Relaxed structures: Pm-3m Ti3InN(110) on Fddd TiSi2(001)

4 cells of Ti3InN(110) on 5 of TiSi2(001), with [001] along [310]; the film is strained by +0.7% and −1.2% in the plane and +0.4% along its normal. The learned potential PET-MAD placed the film on the substrate, for up to three pairs of terminations. DFT then relaxed up to 6 Å on each side of the interface, with the rest of the substrate held and the rest of the film rigid, and the same atoms of each slab alone.

The interface (16 In, 16 N, 60 Si and 78 Ti atoms), relaxed in r2SCAN+rVV10:
170
Lattice="-7.1555 4.1312 0 -9.4713 -8.2623 0 0 0 36" pbc="T T F"
Si -11.846 -6.775 6.544
Si -9.495 -5.621 6.546
Ti -11.874 -4.132 6.522
Ti -7.118 -4.132 6.522
Si -14.245 -2.644 6.544
Si -9.489 -2.644 6.544
Si -4.732 -2.644 6.544
Si -11.894 -1.49 6.546
Si -7.138 -1.49 6.546
Si -2.381 -1.49 6.546
Ti -9.517 -0.001 6.522
Ti -4.761 -0.001 6.522
Ti -0.004 -0.001 6.522
Si -7.131 1.488 6.544
Si -4.78 2.642 6.546
Ti -14.25 -4.132 8.625
Ti -9.493 -4.132 8.625
Ti -4.737 -4.132 8.625
Ti -7.136 -0.001 8.625
Ti -2.379 -0.001 8.625
Si -9.45 -6.886 8.652
Si -11.893 -5.511 8.651
Si -7.137 -5.511 8.651
Si -11.85 -2.755 8.652
Si -7.093 -2.755 8.652
Si -9.536 -1.38 8.651
Si -4.78 -1.38 8.651
Si -9.492 1.376 8.652
Si -4.736 1.376 8.652
Si -7.179 2.752 8.651
Ti -10.672 -6.197 10.76
Si -13.033 -4.793 10.757
Si -8.277 -4.793 10.757
Si -15.469 -3.47 10.757
Si -10.712 -3.47 10.757
Si -5.956 -3.47 10.757
Ti -13.071 -2.066 10.76
Ti -8.314 -2.066 10.76
Ti -3.558 -2.066 10.76
Si -10.676 -0.661 10.757
Si -5.919 -0.661 10.757
Si -1.163 -0.661 10.757
Si -8.355 0.661 10.757
Si -3.598 0.661 10.757
Ti -5.957 2.065 10.76
Ti -5.936 -2.066 12.849
Si -8.275 -0.687 12.81
Si -10.753 0.686 12.81
Ti -8.283 -6.198 12.913
Si -15.377 -4.79 12.937
Si -10.673 -4.799 12.916
Si -5.89 -4.813 12.861
Si -13.123 -3.474 12.937
Si -8.345 -3.459 12.857
Ti -10.7 -2.06 12.868
Si -3.527 -0.673 12.857
Si -5.982 0.68 12.861
Si -1.199 0.667 12.916
Ti -8.328 2.059 12.868
Ti -3.59 2.066 12.913
Ti -9.514 -0.001 14.816
Ti -7.127 -4.176 14.941
Ti -4.745 0.043 14.94
Si -9.485 -2.776 14.973
Si -4.752 -2.814 14.951
Si -2.388 -1.358 14.973
Si -7.121 -1.319 14.951
Si -11.83 -6.89 15.067
Si -9.513 -5.506 15.068
Ti -11.876 -4.11 15.106
Si -11.926 -1.387 15.053
Si -7.102 1.385 15.053
Ti -7.152 4.108 15.106
Si -14.227 -2.744 15.157
Si -4.801 2.742 15.157
Si -7.091 -2.702 16.899
Si -4.781 -1.431 16.898
Si -9.498 -1.277 16.861
Si -9.529 1.275 16.861
Si -9.444 -6.761 17.185
Si -11.901 -5.635 17.184
Ti -9.407 -4.018 17.243
Ti -2.465 -0.116 17.243
Si -7.005 -5.341 17.29
Ti -4.684 -4.043 17.275
Si -11.809 -2.52 17.288
Ti -7.188 -0.09 17.275
Si -4.866 1.207 17.29
Si -7.218 2.516 17.288
Ti -14.249 -4.132 17.437
Ti -11.452 -4.094 19.224
Ti -6.927 -3.324 19.23
Ti -10.11 -1.575 19.164
Ti -4.945 -0.812 19.229
Ti -0.418 -0.041 19.224
Ti -8.916 1.571 19.164
Ti -8.448 -5.804 19.295
Ti -3.423 1.669 19.294
Ti -12.842 -1.668 19.57
Ti -6.185 1.664 19.571
In -14.249 -4.133 20.373
In -4.177 -3.229 20.448
In -7.694 -0.907 20.448
N -7.369 -4.717 20.642
N -11.065 -2.61 20.615
N -4.502 0.58 20.642
N -7.962 2.605 20.615
Ti -9.189 -3.596 20.818
Ti -2.682 -0.539 20.816
In -10.671 -6.199 20.899
Ti -8.026 -6.019 22.098
Ti -11.854 -3.821 22.082
Ti -6.583 -3.416 22.063
Ti -10.345 -1.271 22.064
Ti -5.287 -0.72 22.063
Ti -8.681 1.265 22.064
Ti -3.845 1.884 22.097
Ti -7.171 3.817 22.08
Ti -4.124 -3.068 23.519
N -5.936 -2.068 23.542
Ti -7.749 -1.071 23.519
N -9.514 -0.003 23.537
N -8.878 -7.237 23.577
N -12.464 -5.163 23.577
Ti -14.249 -4.135 23.575
In -9.203 -3.625 23.595
In -12.767 -1.541 23.608
In -2.671 -0.513 23.594
In -6.262 1.535 23.608
Ti -10.671 -6.201 23.661
Ti -8.143 -5.935 25.055
Ti -11.72 -3.869 25.055
Ti -6.68 -3.371 25.051
Ti -10.258 -1.306 25.051
Ti -5.196 -0.771 25.055
Ti -8.774 1.295 25.055
Ti -3.733 1.793 25.051
Ti -7.311 3.858 25.051
In -10.673 -6.201 26.528
N -7.415 -4.649 26.536
In -14.251 -4.135 26.528
In -4.149 -3.102 26.528
N -10.993 -2.584 26.536
In -7.726 -1.037 26.528
N -4.469 0.515 26.536
N -8.046 2.58 26.536
Ti -9.207 -3.621 26.551
Ti -12.785 -1.555 26.551
Ti -2.682 -0.523 26.551
Ti -6.26 1.543 26.551
Ti -8.125 -5.894 28.078
Ti -11.703 -3.829 28.078
Ti -6.702 -3.413 28.077
Ti -10.28 -1.347 28.077
Ti -5.178 -0.73 28.078
Ti -8.756 1.335 28.078
Ti -3.755 1.751 28.077
Ti -7.333 3.817 28.077
N -8.876 -7.241 29.304
N -12.454 -5.176 29.304
N -5.93 -2.077 29.304
N -9.507 -0.012 29.304
In -9.2 -3.617 29.419
In -12.778 -1.551 29.419
In -2.676 -0.518 29.419
In -6.253 1.547 29.419
Ti -10.674 -6.209 29.559
Ti -14.252 -4.143 29.559
Ti -4.15 -3.11 29.559
Ti -7.728 -1.045 29.559

The strained slab of Pm-3m Ti3InN(110) alone (16 In, 16 N and 48 Ti atoms), relaxed in r2SCAN+rVV10:
80
Lattice="-7.1555 4.1312 0 -9.4713 -8.2623 0 0 0 24" pbc="T T F"
Ti -8.034 -5.766 6.762
Ti -11.611 -3.7 6.762
Ti -6.774 -3.527 6.752
Ti -10.352 -1.462 6.752
Ti -5.087 -0.602 6.762
Ti -8.664 1.464 6.762
Ti -3.827 1.637 6.752
Ti -7.405 3.702 6.752
In -10.665 -6.194 7.994
In -14.243 -4.129 7.994
In -4.141 -3.096 7.994
In -7.718 -1.03 7.994
N -7.402 -4.644 8.283
Ti -9.19 -3.609 8.285
N -10.98 -2.578 8.283
Ti -12.768 -1.543 8.285
Ti -2.666 -0.511 8.285
N -4.456 0.52 8.283
Ti -6.243 1.555 8.285
N -8.033 2.586 8.283
Ti -8.15 -5.962 9.677
Ti -11.728 -3.896 9.677
Ti -6.655 -3.327 9.675
Ti -10.233 -1.262 9.675
Ti -5.204 -0.798 9.677
Ti -8.781 1.268 9.677
Ti -3.708 1.837 9.675
Ti -7.286 3.902 9.675
Ti -10.668 -6.2 11.127
Ti -14.245 -4.134 11.127
Ti -4.143 -3.101 11.127
Ti -7.721 -1.036 11.127
N -8.878 -7.231 11.179
N -12.456 -5.165 11.179
In -9.195 -3.617 11.179
N -5.931 -2.067 11.179
In -12.773 -1.551 11.179
In -2.67 -0.518 11.179
N -9.509 -0.001 11.179
In -6.248 1.547 11.179
Ti -6.677 -3.372 12.646
Ti -10.255 -1.307 12.646
Ti -3.73 1.792 12.646
Ti -7.308 3.857 12.646
Ti -8.14 -5.936 12.651
Ti -11.717 -3.87 12.651
Ti -5.193 -0.772 12.651
Ti -8.771 1.294 12.651
In -10.67 -6.202 14.123
N -7.412 -4.65 14.132
In -14.248 -4.136 14.123
Ti -9.204 -3.622 14.146
In -4.146 -3.103 14.123
N -10.99 -2.585 14.132
Ti -12.782 -1.556 14.146
In -7.723 -1.038 14.123
Ti -2.679 -0.524 14.146
N -4.466 0.514 14.132
Ti -6.257 1.542 14.146
N -8.043 2.579 14.132
Ti -8.122 -5.896 15.674
Ti -11.7 -3.83 15.674
Ti -6.699 -3.414 15.672
Ti -10.277 -1.348 15.672
Ti -5.176 -0.732 15.674
Ti -8.753 1.334 15.674
Ti -3.752 1.75 15.672
Ti -7.33 3.816 15.672
N -8.873 -7.242 16.899
N -12.451 -5.177 16.899
N -5.927 -2.078 16.899
N -9.504 -0.013 16.899
In -9.197 -3.618 17.014
In -12.775 -1.552 17.014
In -2.673 -0.519 17.014
In -6.251 1.546 17.014
Ti -10.671 -6.21 17.154
Ti -14.249 -4.144 17.154
Ti -4.147 -3.111 17.154
Ti -7.725 -1.046 17.154

The interface (16 In, 16 N, 60 Si and 78 Ti atoms), relaxed in r2SCAN+rVV10:
170
Lattice="-7.1555 4.1312 0 -9.4713 -8.2623 0 0 0 38.4" pbc="T T F"
Ti -11.874 -4.132 7.35
Ti -7.118 -4.132 7.35
Ti -9.517 -0.001 7.35
Ti -4.761 -0.001 7.35
Ti -0.004 -0.001 7.35
Si -11.846 -6.775 7.372
Si -9.495 -5.621 7.374
Si -14.245 -2.644 7.372
Si -9.489 -2.644 7.372
Si -4.732 -2.644 7.372
Si -11.894 -1.49 7.374
Si -7.138 -1.49 7.374
Si -2.381 -1.49 7.374
Si -7.131 1.488 7.372
Si -4.78 2.642 7.374
Si -9.45 -6.886 9.48
Si -11.893 -5.511 9.479
Si -7.137 -5.511 9.479
Ti -14.25 -4.132 9.453
Ti -9.493 -4.132 9.453
Ti -4.737 -4.132 9.453
Si -11.85 -2.755 9.48
Si -7.093 -2.755 9.48
Si -9.536 -1.38 9.479
Si -4.78 -1.38 9.479
Ti -7.136 -0.001 9.453
Ti -2.379 -0.001 9.453
Si -9.492 1.376 9.48
Si -4.736 1.376 9.48
Si -7.179 2.752 9.479
Ti -10.672 -6.197 11.588
Si -13.033 -4.793 11.585
Si -8.277 -4.793 11.585
Si -15.469 -3.47 11.585
Si -10.712 -3.47 11.585
Si -5.956 -3.47 11.585
Ti -13.071 -2.066 11.588
Ti -8.314 -2.066 11.588
Ti -3.558 -2.066 11.588
Si -10.676 -0.661 11.585
Si -5.919 -0.661 11.585
Si -1.163 -0.661 11.585
Si -8.355 0.661 11.585
Si -3.598 0.661 11.585
Ti -5.957 2.065 11.588
Si -10.655 -4.813 13.648
Ti -8.286 -6.2 13.678
Si -15.369 -4.816 13.679
Si -5.872 -4.788 13.725
Si -8.31 -3.464 13.731
Si -13.126 -3.44 13.669
Ti -10.696 -2.072 13.72
Ti -5.944 -2.062 13.728
Si -3.565 -0.672 13.716
Si -6.01 0.656 13.731
Si -1.201 0.676 13.659
Ti -8.314 2.07 13.725
Ti -3.581 2.067 13.678
Si -8.277 -0.658 13.79
Si -10.723 0.668 13.768
Ti -11.859 -4.075 15.68
Si -2.362 1.32 15.745
Ti -7.145 4.081 15.72
Si -9.487 -5.442 15.756
Si -14.226 -2.727 15.846
Ti -7.105 -4.17 15.9
Si -9.453 -2.75 15.893
Si -4.721 -2.718 15.88
Si -11.928 -1.404 15.889
Si -2.408 -1.372 15.857
Ti -4.763 0.05 15.879
Si -4.778 2.736 15.862
Si -7.143 -1.416 15.986
Ti -9.515 -0.002 15.989
Si -7.106 1.397 15.952
Si -9.378 -6.868 17.638
Si -11.882 -5.482 17.594
Si -4.691 -1.342 17.939
Ti -14.203 -4.109 18.009
Ti -4.772 -4.103 18.026
Si -11.964 -2.842 18.012
Ti -2.304 0.145 18.045
Si -9.302 1.692 17.996
Ti -9.576 -4.299 18.065
Si -7.221 -2.936 18.089
Si -9.751 -1.731 18.095
Si -7.094 2.955 18.103
Ti -7.051 0.026 18.17
Si -4.648 1.478 18.153
Si -7.044 -5.624 18.29
Ti -9.736 0.006 19.835
Ti -12.452 -5.569 19.894
Ti -9.077 -7.279 19.961
Ti -5.804 -2.236 19.982
Ti -8.59 -2.534 20.494
Ti -5.729 2.467 20.469
In -13.598 -3.096 21.017
Ti -12.211 -0.51 21.031
In -10.04 -5 21.126
In -7.13 0.029 21.084
N -6.779 -3.432 21.237
N -10.289 -1.387 21.179
N -7.324 3.689 21.244
In -3.437 -1.922 21.3
Ti -2.07 0.517 21.259
N -3.877 1.664 21.301
Ti -7.567 -4.819 22.463
Ti -11.05 -2.759 22.462
Ti -4.714 0.367 22.534
Ti -8.005 2.306 22.523
Ti -8.915 -7.419 22.721
Ti -12.595 -5.298 22.745
Ti -9.574 -0.166 22.71
Ti -6.053 -2.209 22.759
N -8.181 -6.023 24.092
Ti -9.99 -5.006 24.126
N -11.768 -3.938 24.087
Ti -13.548 -2.909 24.1
In -8.541 -2.452 24.102
N -5.241 -0.866 24.13
In -12.102 -0.375 24.085
In -1.996 0.66 24.125
N -8.819 1.198 24.116
In -5.577 2.726 24.146
Ti -3.441 -1.889 24.174
Ti -7.043 0.154 24.153
Ti -8.926 -7.305 25.61
Ti -12.504 -5.239 25.61
Ti -7.452 -4.724 25.611
Ti -11.029 -2.658 25.611
Ti -5.979 -2.141 25.61
Ti -9.557 -0.075 25.61
Ti -4.505 0.44 25.611
Ti -8.083 2.506 25.611
In -9.997 -5.012 27.07
N -6.71 -3.419 27.072
In -13.575 -2.946 27.07
Ti -8.517 -2.417 27.079
In -3.473 -1.913 27.07
N -10.287 -1.353 27.072
Ti -12.095 -0.351 27.079
In -7.05 0.152 27.07
Ti -1.992 0.682 27.079
N -3.763 1.745 27.072
Ti -5.57 2.747 27.079
N -7.34 3.811 27.072
Ti -7.475 -4.763 28.487
Ti -11.053 -2.698 28.487
Ti -4.529 0.401 28.487
Ti -8.106 2.466 28.487
Ti -8.972 -7.384 28.662
Ti -12.55 -5.319 28.662
Ti -6.025 -2.22 28.662
Ti -9.603 -0.155 28.662
N -8.237 -6.091 30.024
Ti -10.044 -5.091 30.003
N -11.815 -4.025 30.024
Ti -13.622 -3.025 30.003
In -8.545 -2.47 30.043
Ti -3.52 -1.992 30.003
N -5.29 -0.927 30.024
In -12.123 -0.404 30.043
Ti -7.098 0.073 30.003
In -2.021 0.629 30.043
N -8.868 1.139 30.024
In -5.598 2.694 30.043
Ti -7.499 -4.8 31.174
Ti -11.077 -2.734 31.174
Ti -4.553 0.364 31.174
Ti -8.13 2.43 31.174

The strained slab of Pm-3m Ti3InN(110) alone (16 In, 16 N and 48 Ti atoms), relaxed in r2SCAN+rVV10:
80
Lattice="-7.1555 4.1312 0 -9.4713 -8.2623 0 0 0 25.6" pbc="T T F"
Ti -8.974 -7.444 7.175
Ti -12.552 -5.379 7.175
Ti -6.027 -2.281 7.175
Ti -9.605 -0.215 7.175
In -10.018 -5.115 8.286
N -6.755 -3.562 8.34
In -13.596 -3.049 8.286
In -3.493 -2.016 8.286
N -10.332 -1.496 8.34
In -7.071 0.049 8.286
N -3.808 1.602 8.34
N -7.386 3.667 8.34
Ti -8.571 -2.574 8.398
Ti -12.149 -0.508 8.398
Ti -2.046 0.525 8.398
Ti -5.624 2.59 8.397
Ti -7.498 -4.865 9.702
Ti -11.076 -2.799 9.702
Ti -4.552 0.3 9.702
Ti -8.13 2.365 9.702
Ti -8.952 -7.41 9.902
Ti -12.53 -5.344 9.902
Ti -6.006 -2.246 9.902
Ti -9.583 -0.181 9.902
N -8.171 -6.039 11.305
Ti -9.96 -5.008 11.31
N -11.748 -3.974 11.305
Ti -13.538 -2.942 11.31
In -8.505 -2.454 11.305
Ti -3.436 -1.909 11.31
N -5.224 -0.875 11.305
In -12.083 -0.389 11.305
Ti -7.013 0.156 11.31
In -1.981 0.644 11.306
N -8.802 1.19 11.305
In -5.558 2.71 11.305
Ti -8.902 -7.314 12.803
Ti -12.479 -5.248 12.803
Ti -7.427 -4.732 12.803
Ti -11.005 -2.667 12.803
Ti -5.955 -2.15 12.803
Ti -9.533 -0.084 12.803
Ti -4.48 0.432 12.803
Ti -8.058 2.497 12.803
In -9.972 -5.02 14.262
N -6.685 -3.427 14.264
In -13.55 -2.955 14.262
Ti -8.492 -2.425 14.271
In -3.448 -1.922 14.262
N -10.262 -1.362 14.264
Ti -12.07 -0.36 14.271
In -7.025 0.144 14.262
Ti -1.968 0.673 14.271
N -3.738 1.737 14.264
Ti -5.545 2.739 14.271
N -7.316 3.802 14.264
Ti -7.451 -4.772 15.68
Ti -11.028 -2.706 15.68
Ti -4.504 0.392 15.68
Ti -8.082 2.458 15.68
Ti -8.947 -7.393 15.855
Ti -12.525 -5.327 15.855
Ti -6 -2.229 15.855
Ti -9.578 -0.163 15.855
N -8.212 -6.1 17.217
Ti -10.02 -5.099 17.196
N -11.79 -4.034 17.217
Ti -13.597 -3.034 17.196
In -8.52 -2.478 17.235
Ti -3.495 -2.001 17.196
N -5.265 -0.936 17.217
In -12.098 -0.413 17.235
Ti -7.073 0.065 17.196
In -1.996 0.62 17.235
N -8.843 1.13 17.217
In -5.574 2.686 17.235
Ti -7.475 -4.808 18.367
Ti -11.052 -2.743 18.367
Ti -4.528 0.355 18.367
Ti -8.106 2.421 18.367

The interface (16 In, 16 N, 60 Si and 78 Ti atoms), relaxed in r2SCAN+rVV10:
170
Lattice="-7.1555 4.1312 0 -9.4713 -8.2623 0 0 0 38.4" pbc="T T F"
Si -11.846 -6.775 7.673
Si -9.495 -5.621 7.675
Ti -11.874 -4.132 7.651
Ti -7.118 -4.132 7.651
Si -14.245 -2.644 7.673
Si -9.489 -2.644 7.673
Si -4.732 -2.644 7.673
Si -11.894 -1.49 7.675
Si -7.138 -1.49 7.675
Si -2.381 -1.49 7.675
Ti -9.517 -0.001 7.651
Ti -4.761 -0.001 7.651
Ti -0.004 -0.001 7.651
Si -7.131 1.488 7.673
Si -4.78 2.642 7.675
Si -9.45 -6.886 9.781
Si -11.893 -5.511 9.78
Si -7.137 -5.511 9.78
Ti -14.25 -4.132 9.754
Ti -9.493 -4.132 9.754
Ti -4.737 -4.132 9.754
Si -11.85 -2.755 9.781
Si -7.093 -2.755 9.781
Si -9.536 -1.38 9.78
Si -4.78 -1.38 9.78
Ti -7.136 -0.001 9.754
Ti -2.379 -0.001 9.754
Si -9.492 1.376 9.781
Si -4.736 1.376 9.781
Si -7.179 2.752 9.78
Ti -10.672 -6.197 11.889
Si -13.033 -4.793 11.886
Si -8.277 -4.793 11.886
Si -15.469 -3.47 11.886
Si -10.712 -3.47 11.886
Si -5.956 -3.47 11.886
Ti -13.071 -2.066 11.889
Ti -8.314 -2.066 11.889
Ti -3.558 -2.066 11.889
Si -10.676 -0.661 11.886
Si -5.919 -0.661 11.886
Si -1.163 -0.661 11.886
Si -8.355 0.661 11.886
Si -3.598 0.661 11.886
Ti -5.957 2.065 11.889
Ti -8.291 -6.195 13.987
Si -15.424 -4.807 14.019
Si -10.647 -4.821 13.972
Si -5.881 -4.807 13.971
Si -13.102 -3.456 13.972
Si -8.337 -3.442 13.972
Ti -10.694 -2.066 13.987
Ti -5.936 -2.06 14.027
Si -8.281 -0.67 14.022
Si -3.524 -0.674 14.037
Si -10.716 0.677 14.018
Si -5.988 0.675 14.037
Si -1.231 0.67 14.024
Ti -8.335 2.066 14.037
Ti -3.577 2.061 14.028
Ti -11.877 -4.153 16.034
Ti -7.105 -4.107 16.033
Si -9.508 -5.502 16.088
Si -14.239 -2.763 16.106
Si -9.474 -2.759 16.085
Si -11.898 -1.366 16.105
Ti -9.472 -8.251 16.167
Si -4.707 -2.75 16.164
Si -2.39 -1.373 16.239
Si -7.143 -1.331 16.204
Ti -9.509 -0.009 16.164
Ti -4.755 0.001 16.173
Si -2.368 1.334 16.206
Si -7.121 1.376 16.238
Si -4.803 2.752 16.166
Si -7.103 -5.479 18.075
Si -11.876 -2.778 18.076
Si -9.46 -6.717 18.243
Si -11.732 -5.441 18.171
Si -7.246 -2.815 18.166
Si -9.517 -1.538 18.238
Si -4.736 -1.536 18.287
Si -9.562 1.344 18.296
Si -4.777 1.538 18.288
Si -7.104 2.787 18.298
Ti -14.201 -4.072 18.376
Ti -9.49 -4.128 18.354
Ti -11.935 -0.055 18.376
Ti -2.374 -0.067 18.663
Ti -7.138 0.068 18.66
Ti -7.76 -5.269 20.417
Ti -11.233 -3.008 20.422
Ti -4.758 -0.002 20.367
Ti -8.335 2.063 20.428
N -9.495 -4.136 20.459
In -9.178 -7.832 20.623
In -12.782 -5.688 20.567
In -6.205 -2.581 20.567
N -2.919 -0.917 20.59
In -9.812 -0.438 20.622
N -6.597 0.913 20.589
N -13.074 -2.07 20.974
Ti -10.236 -5.391 22.003
Ti -13.823 -3.462 22.042
Ti -8.748 -2.879 21.999
Ti -3.698 -2.238 22.003
Ti -12.323 -0.676 22.038
Ti -7.3 -0.353 22.022
Ti -2.218 0.346 22.023
Ti -5.819 2.23 22.005
Ti -9.169 -7.745 23.529
N -10.956 -6.689 23.514
In -7.71 -5.167 23.519
N -14.572 -4.703 23.527
N -4.417 -3.566 23.526
In -11.279 -3.103 23.519
N -8.034 -1.58 23.512
Ti -9.821 -0.526 23.526
In -4.759 -0.004 23.523
In -8.337 2.062 23.497
Ti -12.762 -5.683 23.562
Ti -6.228 -2.588 23.561
Ti -10.223 -5.428 25.027
Ti -13.816 -3.36 25.005
Ti -8.766 -2.843 25.024
Ti -3.69 -2.329 25.03
Ti -12.328 -0.78 25.002
Ti -7.303 -0.266 25.012
Ti -2.215 0.257 25.012
Ti -5.828 2.321 25.029
In -9.177 -7.746 26.501
In -12.755 -5.68 26.501
Ti -7.706 -5.167 26.498
N -9.494 -4.133 26.501
Ti -11.283 -3.101 26.498
In -6.23 -2.582 26.501
N -13.072 -2.067 26.501
N -2.97 -1.034 26.501
In -9.808 -0.516 26.501
Ti -4.759 -0.003 26.498
N -6.547 1.031 26.501
Ti -8.337 2.063 26.498
Ti -10.219 -5.407 27.969
Ti -13.797 -3.341 27.969
Ti -8.765 -2.857 27.967
Ti -3.694 -2.308 27.969
Ti -12.343 -0.791 27.967
Ti -7.272 -0.243 27.969
Ti -2.241 0.242 27.967
Ti -5.818 2.307 27.967
N -10.971 -6.708 29.336
N -14.548 -4.642 29.336
N -4.446 -3.609 29.336
N -8.024 -1.544 29.336
Ti -9.18 -7.741 29.485
Ti -12.758 -5.676 29.485
In -7.702 -5.164 29.54
In -11.28 -3.098 29.54
Ti -6.233 -2.577 29.485
Ti -9.811 -0.512 29.485
In -4.755 0 29.54
In -8.333 2.066 29.54
Ti -8.677 -2.709 30.842
Ti -12.254 -0.643 30.842
Ti -2.152 0.389 30.842
Ti -5.73 2.455 30.842
Ti -10.306 -5.554 30.852
Ti -13.884 -3.489 30.852
Ti -3.781 -2.456 30.852
Ti -7.359 -0.39 30.852

The strained slab of Pm-3m Ti3InN(110) alone (16 In, 16 N and 48 Ti atoms), relaxed in r2SCAN+rVV10:
80
Lattice="-7.1555 4.1312 0 -9.4713 -8.2623 0 0 0 24" pbc="T T F"
In -9.178 -7.753 6.842
In -12.757 -5.687 6.842
Ti -7.706 -5.173 6.782
Ti -11.287 -3.106 6.782
In -6.232 -2.589 6.842
In -9.809 -0.523 6.842
Ti -4.761 -0.007 6.782
Ti -8.338 2.058 6.783
N -9.489 -4.142 7.022
N -13.066 -2.077 7.019
N -2.964 -1.044 7.021
N -6.542 1.022 7.02
Ti -10.256 -5.475 8.293
Ti -13.833 -3.41 8.293
Ti -8.735 -2.802 8.292
Ti -3.732 -2.376 8.293
Ti -12.312 -0.736 8.292
Ti -7.309 -0.312 8.293
Ti -2.21 0.296 8.292
Ti -5.787 2.362 8.292
N -10.97 -6.719 9.83
In -7.705 -5.172 9.809
N -14.548 -4.654 9.83
N -4.446 -3.621 9.83
In -11.284 -3.106 9.809
N -8.024 -1.555 9.83
In -4.759 -0.007 9.809
In -8.336 2.058 9.809
Ti -9.182 -7.753 9.871
Ti -12.759 -5.688 9.871
Ti -6.235 -2.59 9.871
Ti -9.813 -0.523 9.871
Ti -10.233 -5.432 11.329
Ti -13.81 -3.366 11.329
Ti -8.758 -2.847 11.327
Ti -3.708 -2.333 11.329
Ti -12.335 -0.781 11.327
Ti -7.285 -0.268 11.329
Ti -2.233 0.252 11.327
Ti -5.811 2.317 11.327
In -9.178 -7.749 12.805
In -12.756 -5.684 12.805
Ti -7.706 -5.17 12.802
N -9.495 -4.136 12.804
Ti -11.284 -3.105 12.802
In -6.231 -2.585 12.805
N -13.073 -2.07 12.804
N -2.97 -1.038 12.804
In -9.809 -0.52 12.805
Ti -4.76 -0.006 12.802
N -6.548 1.028 12.804
Ti -8.337 2.059 12.802
Ti -10.22 -5.41 14.273
Ti -13.798 -3.344 14.273
Ti -8.766 -2.86 14.271
Ti -3.695 -2.312 14.273
Ti -12.344 -0.795 14.271
Ti -7.273 -0.246 14.273
Ti -2.241 0.238 14.271
Ti -5.819 2.304 14.271
N -10.971 -6.711 15.64
N -14.549 -4.646 15.64
N -4.447 -3.613 15.64
N -8.025 -1.547 15.64
Ti -9.181 -7.745 15.789
Ti -12.758 -5.679 15.789
In -7.703 -5.167 15.843
In -11.28 -3.101 15.843
Ti -6.234 -2.581 15.789
Ti -9.812 -0.515 15.789
In -4.756 -0.003 15.843
In -8.334 2.062 15.843
Ti -8.678 -2.712 17.146
Ti -12.255 -0.647 17.146
Ti -2.153 0.386 17.146
Ti -5.731 2.452 17.146
Ti -10.307 -5.558 17.155
Ti -13.884 -3.492 17.155
Ti -3.782 -2.459 17.155
Ti -7.36 -0.394 17.155
